Relaxed structures: I-42d CuGaS2(110) on R-3m LaSb5O12(10-14)

2 cells of CuGaS2(110) on 1 of LaSb5O12(10-14), with [1-10] along [1-210]; the film is strained by −2.9% and −4.1% in the plane and +3.1% along its normal. The learned potential PET-MAD placed the film on the substrate, for up to three pairs of terminations. DFT then relaxed up to 6 Å on each side of the interface, with the rest of the substrate held and the rest of the film rigid, and the same atoms of each slab alone.

The interface (24 Cu, 24 Ga, 6 La, 72 O, 48 S and 30 Sb atoms), relaxed in r2SCAN+rVV10:
204
Lattice="7.285 0 0 0 10.0328 0 0 0 60.48" pbc="T T F"
O 6.77 6.853 7.632
Sb 1.395 6.345 7.916
O 0.045 0.133 8.534
Sb 0.007 2.056 8.601
O 6.149 7.578 8.718
O 1.693 7.929 8.966
O 1.347 5.138 9.505
Sb 0.101 8.704 9.831
O 1.456 2.24 9.907
O 5.78 2.18 9.864
O 5.606 5.07 9.903
La 3.761 3.837 10.112
O 3.626 1.197 10.866
Sb 7.187 5.265 11.011
O 5.926 9.453 11.003
O 1.364 9.505 11.14
O 0.037 7.252 11.217
Sb 5.441 1.246 11.601
Sb 1.82 1.316 11.641
O 3.579 5.37 12.006
Sb 3.642 7.369 12.007
O 4.994 3.119 12.191
O 2.269 3.16 12.192
O 7.256 1.448 12.353
O 5.054 0.375 13.338
O 5.095 7.429 13.338
La 0.008 8.916 13.319
O 2.187 0.461 13.396
Sb 3.637 3.921 13.389
O 2.218 7.477 13.366
O 0 6.421 14.338
O 2.272 4.724 14.542
O 5.013 4.724 14.542
Sb 3.642 0.519 14.746
O 3.642 2.501 14.744
Sb 1.821 6.568 15.087
Sb 5.464 6.568 15.087
O 0 0.602 15.43
Sb 0 2.583 15.428
O 1.371 8.411 15.632
O 5.914 8.411 15.632
O 3.642 6.715 15.836
O 1.438 2.691 16.787
O 5.847 2.691 16.787
La 3.642 4.196 16.806
O 1.438 5.702 16.825
O 5.847 5.702 16.825
Sb 0 9.213 16.806
O 3.642 1.678 17.777
O 1.371 10.014 17.98
O 5.914 10.014 17.98
Sb 0 5.809 18.184
O 0 7.791 18.183
Sb 1.821 1.825 18.525
Sb 5.464 1.825 18.525
O 3.642 5.891 18.868
Sb 3.642 7.873 18.867
O 2.272 3.668 19.07
O 5.013 3.668 19.07
O 0 1.972 19.274
Sb 3.642 4.47 20.244
O 2.204 7.98 20.226
O 5.081 7.98 20.226
La 0 9.486 20.244
O 2.204 0.959 20.263
O 5.081 0.959 20.263
O 0 6.968 21.215
O 2.272 5.271 21.418
O 5.013 5.271 21.418
Sb 3.642 1.066 21.622
O 3.642 3.048 21.621
Sb 1.821 7.114 21.963
Sb 5.464 7.114 21.963
O 0 1.149 22.306
Sb 0 3.13 22.305
O 1.371 8.958 22.509
O 5.914 8.958 22.509
O 3.642 7.261 22.712
O 1.458 3.24 23.637
O 5.871 3.248 23.688
La 3.668 4.767 23.731
O 5.86 6.238 23.7
O 1.446 6.257 23.715
Sb 7.28 9.76 23.66
O 3.667 2.203 24.677
O 1.381 0.527 24.818
O 5.949 0.528 24.853
Sb 0.006 6.339 25.049
O 7.252 8.33 25.064
Sb 1.83 2.39 25.372
Sb 5.49 2.367 25.425
O 2.328 4.205 25.92
O 5.018 4.201 25.99
O 3.678 6.463 25.951
O 0.026 2.487 26.142
Sb 3.543 8.439 26.1
La 0.161 9.939 26.974
O 5.146 1.413 27.136
O 2.169 1.48 27.096
Sb 3.649 4.946 27.233
O 1.991 8.629 27.231
O 5.008 8.588 27.589
O 2.194 5.645 28.29
Sb 3.644 1.536 28.392
O 5.059 5.762 28.413
O 3.721 3.449 28.501
Sb 5.275 7.493 29.199
Ga 2.57 5.9 30.002
O 3.525 7.495 30.124
S 1.153 0.299 30.797
S 0.608 5.802 31.107
S 4.794 0.455 31.243
Cu 2.972 9.161 31.282
Cu 6.171 4.502 31.623
S 4.028 4.736 31.556
Ga 6.674 9.361 31.607
Cu 1.206 1.523 32.739
S 2.928 3.119 32.898
Cu 4.614 6.351 32.998
Ga 4.698 1.694 33.113
S 6.644 2.886 33.129
Ga 0.994 6.663 33.135
S 2.884 7.888 33.169
S 6.352 7.866 33.256
S 1.106 0.512 34.932
S 4.698 0.473 35.037
Cu 2.926 4.005 34.95
Ga 6.594 4.12 35.04
S 1.127 5.423 35.048
Ga 2.89 9.152 35.03
S 4.722 5.386 35.087
Cu 6.557 9.22 35.074
Ga 1.082 1.633 36.966
Cu 4.72 1.609 36.965
S 2.912 2.942 36.967
S 6.534 2.937 36.962
Cu 1.078 6.625 36.965
Ga 4.725 6.649 36.966
S 2.891 7.954 36.962
S 6.554 7.959 36.967
S 1.091 0.433 38.898
S 4.713 0.431 38.903
Ga 2.903 4.141 38.901
Cu 6.543 4.117 38.896
S 1.071 5.447 38.903
S 4.734 5.449 38.898
Cu 2.9 9.133 38.896
Ga 6.545 9.158 38.901
Cu 1.078 1.609 40.833
Ga 4.725 1.633 40.833
S 2.891 2.937 40.829
S 6.554 2.942 40.835
Ga 1.082 6.649 40.833
Cu 4.72 6.625 40.833
S 2.912 7.959 40.835
S 6.534 7.954 40.829
S 1.071 0.431 42.771
S 4.734 0.433 42.765
Cu 2.9 4.117 42.763
Ga 6.545 4.141 42.769
S 1.091 5.449 42.765
S 4.713 5.447 42.771
Cu 6.543 9.133 42.763
Ga 2.903 9.158 42.769
Ga 1.082 1.633 44.701
Cu 4.72 1.609 44.701
S 2.912 2.942 44.702
S 6.534 2.937 44.697
Cu 1.078 6.625 44.701
Ga 4.725 6.649 44.701
S 2.891 7.954 44.697
S 6.554 7.959 44.702
S 1.091 0.433 46.633
S 4.713 0.431 46.638
Ga 2.903 4.141 46.636
Cu 6.543 4.117 46.631
S 1.071 5.447 46.638
S 4.734 5.449 46.633
Cu 2.9 9.133 46.631
Ga 6.545 9.158 46.636
Cu 1.076 1.639 48.54
Cu 4.719 6.655 48.54
Ga 4.741 1.633 48.552
S 2.91 2.953 48.599
S 6.546 2.971 48.569
Ga 1.098 6.65 48.552
S 2.904 7.987 48.569
S 6.553 7.969 48.599
S 4.766 0.38 50.44
S 1.123 5.397 50.44
S 0.981 0.437 50.472
Ga 6.488 4.201 50.506
S 4.623 5.454 50.472
Ga 2.845 9.218 50.506
Cu 2.875 3.916 50.736
Cu 6.518 8.933 50.736
Cu 4.672 2.026 51.885
Ga 1.217 2.119 51.941
Cu 1.029 7.043 51.885
Ga 4.859 7.135 51.941
S 6.559 3.074 52.467
S 2.917 8.091 52.467
S 2.962 3.006 52.828
S 6.605 8.022 52.828

The strained slab of I-42d CuGaS2(110) alone (24 Cu, 24 Ga and 48 S atoms), relaxed in r2SCAN+rVV10:
96
Lattice="7.285 0 0 0 10.0328 0 0 0 35.84" pbc="T T F"
S 1.083 0.358 6.878
S 4.726 5.375 6.879
S 4.667 0.421 7.237
S 1.025 5.438 7.237
Cu 6.423 4.392 7.821
Ga 2.975 4.483 7.76
Cu 2.78 9.407 7.821
Ga 6.617 9.499 7.76
Cu 0.998 1.292 8.958
Cu 4.64 6.309 8.959
Ga 4.601 1.547 9.201
S 2.735 2.809 9.243
Ga 0.959 6.564 9.202
S 6.377 7.825 9.244
S 6.522 2.751 9.275
S 2.88 7.768 9.275
S 1.022 0.313 11.115
S 4.659 0.328 11.144
S 1.017 5.344 11.144
S 4.665 5.329 11.115
Cu 2.833 4.014 11.174
Ga 6.495 4.007 11.168
Ga 2.852 9.024 11.168
Cu 6.476 9.03 11.174
Ga 1.013 1.497 13.085
Cu 4.652 1.473 13.085
S 2.843 2.807 13.086
S 6.465 2.801 13.081
Cu 1.009 6.489 13.085
Ga 4.656 6.513 13.085
S 2.822 7.818 13.081
S 6.486 7.823 13.086
S 1.022 0.297 15.017
S 4.644 0.295 15.022
Ga 2.834 4.005 15.02
Cu 6.474 3.981 15.015
S 1.002 5.311 15.022
S 4.665 5.313 15.017
Cu 2.832 8.997 15.015
Ga 6.477 9.022 15.02
S 2.822 2.801 16.949
S 6.465 7.818 16.949
Cu 1.009 1.473 16.953
Ga 4.656 1.497 16.953
S 6.486 2.807 16.954
Ga 1.013 6.513 16.953
Cu 4.652 6.489 16.953
S 2.843 7.823 16.954
S 1.002 0.295 18.89
S 4.665 0.297 18.884
Cu 2.832 3.981 18.883
Ga 6.477 4.005 18.888
S 1.022 5.313 18.884
S 4.644 5.311 18.89
Ga 2.834 9.022 18.888
Cu 6.474 8.997 18.883
Ga 1.013 1.497 20.82
Cu 4.652 1.473 20.82
S 2.843 2.807 20.822
S 6.465 2.801 20.816
Cu 1.009 6.489 20.82
Ga 4.656 6.513 20.82
S 2.822 7.818 20.816
S 6.486 7.823 20.822
S 1.022 0.297 22.752
S 4.644 0.295 22.758
Ga 2.834 4.005 22.756
Cu 6.474 3.981 22.75
S 1.002 5.311 22.758
S 4.665 5.313 22.752
Cu 2.832 8.997 22.75
Ga 6.477 9.022 22.756
Cu 1.008 1.503 24.66
Ga 4.672 1.498 24.672
S 2.842 2.817 24.718
S 6.478 2.835 24.689
Ga 1.03 6.514 24.672
Cu 4.65 6.52 24.66
S 6.484 7.833 24.718
S 2.835 7.851 24.689
S 4.697 0.245 26.559
S 0.912 0.301 26.592
Ga 6.419 4.066 26.626
S 1.055 5.261 26.559
S 4.554 5.318 26.592
Ga 2.776 9.082 26.626
Cu 2.807 3.78 26.855
Cu 6.449 8.797 26.855
Cu 4.603 1.891 28.005
Cu 0.961 6.907 28.005
Ga 1.148 1.983 28.061
Ga 4.791 6.999 28.061
S 6.491 2.939 28.587
S 2.848 7.955 28.587
S 2.894 2.87 28.948
S 6.536 7.886 28.948
